Relaxed structures from a DFT study of the reaction SiHCl3(g) → SiHCl2* + Cl* (dissociative adsorption; the two halves go to facing atoms of two dimer rows) at whichever two nearby dimer atoms give the lowest path (bare Si and bare Si) on clean Ge(001)-2×1, with its top layer of Si

They can include metastable forms and reference structures, such as a clean host or a free molecule. Learned potentials proposed many of the starting structures, and made any amorphous part.

A slab (Cl3Ge96H33Si17), relaxed in r2SCAN+rVV10 with the first 64 atoms held:
149
Lattice="16.001 0 0 0 16.001 0 0 0 27.5" pbc="T T F"
H 2 0.829 6
H 6 0.829 6
H 10.001 0.829 6
H 14.001 0.829 6
H 2 3.171 6
H 6 3.171 6
H 10.001 3.171 6
H 14.001 3.171 6
H 2 4.829 6
H 6 4.829 6
H 10.001 4.829 6
H 14.001 4.829 6
H 2 7.171 6
H 6 7.171 6
H 10.001 7.171 6
H 14.001 7.171 6
H 2 8.83 6
H 6 8.83 6
H 10.001 8.83 6
H 14.001 8.83 6
H 2 11.172 6
H 6 11.172 6
H 10.001 11.172 6
H 14.001 11.172 6
H 2 12.83 6
H 6 12.83 6
H 10.001 12.83 6
H 14.001 12.83 6
H 2 15.172 6
H 6 15.172 6
H 10.001 15.172 6
H 14.001 15.172 6
Ge 2 2 7
Ge 6 2 7
Ge 10.001 2 7
Ge 14.001 2 7
Ge 2 6 7
Ge 6 6 7
Ge 10.001 6 7
Ge 14.001 6 7
Ge 2 10.001 7
Ge 6 10.001 7
Ge 10.001 10.001 7
Ge 14.001 10.001 7
Ge 2 14.001 7
Ge 6 14.001 7
Ge 10.001 14.001 7
Ge 14.001 14.001 7
Ge 0 2 8.414
Ge 4 2 8.414
Ge 8.001 2 8.414
Ge 12.001 2 8.414
Ge 0 6 8.414
Ge 4 6 8.414
Ge 8.001 6 8.414
Ge 12.001 6 8.414
Ge 0 10.001 8.414
Ge 4 10.001 8.414
Ge 8.001 10.001 8.414
Ge 12.001 10.001 8.414
Ge 0 14.001 8.414
Ge 4 14.001 8.414
Ge 8.001 14.001 8.414
Ge 12.001 14.001 8.414
Ge 4.015 0 9.829
Ge 7.926 0 9.822
Ge 12.013 0 9.829
Ge 15.925 0 9.821
Ge 4.07 3.998 9.817
Ge 7.988 4 9.827
Ge 12.073 4.001 9.825
Ge 15.986 4 9.826
Ge 4.009 8 9.825
Ge 7.932 8.001 9.816
Ge 12.027 8.001 9.819
Ge 15.928 8 9.82
Ge 4.07 12.003 9.818
Ge 7.987 12.001 9.828
Ge 12.07 11.999 9.827
Ge 15.985 12.002 9.826
Ge 1.958 -0.001 11.122
Ge 9.957 0.002 11.127
Ge 2.04 4 11.121
Ge 10.038 4.003 11.132
Ge 1.957 7.999 11.125
Ge 9.972 8.001 11.104
Ge 2.039 12.001 11.121
Ge 10.035 11.997 11.138
Ge 6.029 3.991 11.344
Ge 5.969 8.001 11.34
Ge 6.029 12.009 11.346
Ge 5.969 0.001 11.359
Ge 13.967 0.001 11.356
Ge 14.036 4.002 11.355
Ge 13.975 7.999 11.355
Ge 14.034 11.997 11.356
Ge 2.002 2 12.494
Ge 10.002 2.001 12.507
Ge 2.002 5.997 12.498
Ge 10.046 6.012 12.477
Ge 2 10.003 12.495
Ge 10.037 9.985 12.485
Ge 2.002 14 12.496
Ge 10.001 14.005 12.505
Ge 6.003 2.002 12.841
Ge 14.005 2.001 12.834
Ge 5.979 5.995 12.805
Ge 14.002 5.998 12.834
Ge 5.977 10.004 12.81
Ge 14.004 10 12.835
Ge 6 14.001 12.838
Ge 14.007 14 12.832
Ge 0.132 1.899 14.14
Ge 3.872 2.107 14.141
Ge 11.88 2.109 14.147
Ge 3.872 5.895 14.141
Ge 11.866 5.932 14.119
Ge 8.128 6.021 14.053
Ge 0.128 6.105 14.141
Ge 0.13 9.894 14.141
Ge 8.119 9.977 14.073
Ge 3.867 10.106 14.14
Ge 11.866 10.056 14.118
Ge 3.872 13.893 14.143
Ge 11.881 13.905 14.142
Ge 0.132 14.103 14.141
Ge 8.131 1.895 14.157
Ge 8.128 14.119 14.151
Si 9.08 12.032 14.85
Si 2.96 0 14.854
Si 10.965 0.006 14.862
Si 1.046 4.003 14.854
Si 9.088 3.98 14.866
Si 2.96 7.999 14.852
Si 1.045 11.997 14.854
Si 8.856 7.995 15.24
Si 11.264 7.993 15.249
Si 11.291 11.978 15.53
Si 0.738 0 15.575
Si 8.741 0.004 15.588
Si 3.271 4.002 15.581
Si 11.306 4.025 15.565
Si 0.737 7.999 15.582
Si 3.269 11.999 15.584
Cl 11.874 7.997 17.239
Cl 5.892 8.082 17.158
Si 7.936 7.856 17.372
Cl 8.318 5.992 18.144
H 8.377 8.858 18.364

A slab (Cl3Ge96H33Si17), relaxed in r2SCAN+rVV10 with the first 64 atoms held:
149
Lattice="16.001 0 0 0 16.001 0 0 0 27.5" pbc="T T F"
H 2 0.829 6
H 6 0.829 6
H 10.001 0.829 6
H 14.001 0.829 6
H 2 3.171 6
H 6 3.171 6
H 10.001 3.171 6
H 14.001 3.171 6
H 2 4.829 6
H 6 4.829 6
H 10.001 4.829 6
H 14.001 4.829 6
H 2 7.171 6
H 6 7.171 6
H 10.001 7.171 6
H 14.001 7.171 6
H 2 8.83 6
H 6 8.83 6
H 10.001 8.83 6
H 14.001 8.83 6
H 2 11.172 6
H 6 11.172 6
H 10.001 11.172 6
H 14.001 11.172 6
H 2 12.83 6
H 6 12.83 6
H 10.001 12.83 6
H 14.001 12.83 6
H 2 15.172 6
H 6 15.172 6
H 10.001 15.172 6
H 14.001 15.172 6
Ge 2 2 7
Ge 6 2 7
Ge 10.001 2 7
Ge 14.001 2 7
Ge 2 6 7
Ge 6 6 7
Ge 10.001 6 7
Ge 14.001 6 7
Ge 2 10.001 7
Ge 6 10.001 7
Ge 10.001 10.001 7
Ge 14.001 10.001 7
Ge 2 14.001 7
Ge 6 14.001 7
Ge 10.001 14.001 7
Ge 14.001 14.001 7
Ge 0 2 8.414
Ge 4 2 8.414
Ge 8.001 2 8.414
Ge 12.001 2 8.414
Ge 0 6 8.414
Ge 4 6 8.414
Ge 8.001 6 8.414
Ge 12.001 6 8.414
Ge 0 10.001 8.414
Ge 4 10.001 8.414
Ge 8.001 10.001 8.414
Ge 12.001 10.001 8.414
Ge 0 14.001 8.414
Ge 4 14.001 8.414
Ge 8.001 14.001 8.414
Ge 12.001 14.001 8.414
Ge 7.941 -0.002 9.838
Ge 12.005 0.002 9.836
Ge 15.926 0 9.82
Ge 4.065 3.997 9.811
Ge 7.985 4.009 9.831
Ge 12.073 4.005 9.824
Ge 15.988 3.999 9.823
Ge 4.015 8.001 9.824
Ge 7.929 8 9.82
Ge 12.028 7.999 9.818
Ge 15.936 7.998 9.813
Ge 4.07 12.003 9.815
Ge 7.977 11.996 9.827
Ge 12.061 11.999 9.82
Ge 15.989 12.002 9.825
Ge 4.022 15.999 9.832
Ge 2.038 3.997 11.12
Ge 10.044 4.01 11.138
Ge 1.962 8.002 11.121
Ge 9.976 8.028 11.109
Ge 2.041 12.003 11.123
Ge 10.031 12.026 11.13
Ge 1.959 15.998 11.119
Ge 9.966 15.994 11.171
Ge 6.016 3.985 11.337
Ge 14.037 3.987 11.349
Ge 13.98 7.996 11.339
Ge 6.015 12.01 11.347
Ge 14.029 12.009 11.338
Ge 5.968 8.017 11.351
Ge 5.976 15.98 11.369
Ge 13.965 15.998 11.351
Ge 1.997 1.997 12.491
Ge 10.005 2.022 12.519
Ge 1.999 5.999 12.488
Ge 9.997 6.044 12.489
Ge 1.997 10.001 12.495
Ge 9.939 10.012 12.475
Ge 1.995 14.002 12.501
Ge 9.95 13.99 12.551
Ge 5.985 1.996 12.827
Ge 13.998 1.993 12.838
Ge 5.947 5.99 12.786
Ge 14.027 5.993 12.812
Ge 5.995 10.016 12.826
Ge 14.019 10.001 12.797
Ge 13.992 13.998 12.828
Ge 6.026 13.986 12.862
Ge 11.872 10.059 14.05
Ge 0.127 1.89 14.138
Ge 8.103 1.896 14.146
Ge 3.863 2.098 14.138
Ge 3.858 5.896 14.141
Ge 11.912 5.852 14.133
Ge 8.067 6.008 14.062
Ge 0.137 6.1 14.137
Ge 0.125 9.896 14.136
Ge 3.871 10.107 14.135
Ge 8.118 10.146 14.107
Ge 3.877 13.888 14.134
Ge 11.864 13.925 14.133
Ge 0.117 14.102 14.138
Ge 11.874 2.102 14.151
Ge 8.14 13.899 14.197
Si 10.94 0.006 14.837
Si 2.957 8.007 14.848
Si 11.105 7.963 14.827
Si 1.042 3.993 14.852
Si 9.045 3.977 14.873
Si 1.032 12 14.855
Si 2.958 15.988 14.851
Si 8.746 8.042 15.168
Si 11.003 11.97 15.321
Si 8.732 15.94 15.434
Si 3.265 3.997 15.576
Si 11.281 3.992 15.591
Si 0.729 8 15.576
Si 3.256 11.999 15.57
Si 0.733 15.995 15.572
Si 8.609 11.974 15.659
Cl 11.989 11.895 17.16
Cl 5.967 8.002 17.277
Si 8.022 7.852 17.372
Cl 8.513 5.99 18.1
H 8.5 8.846 18.353
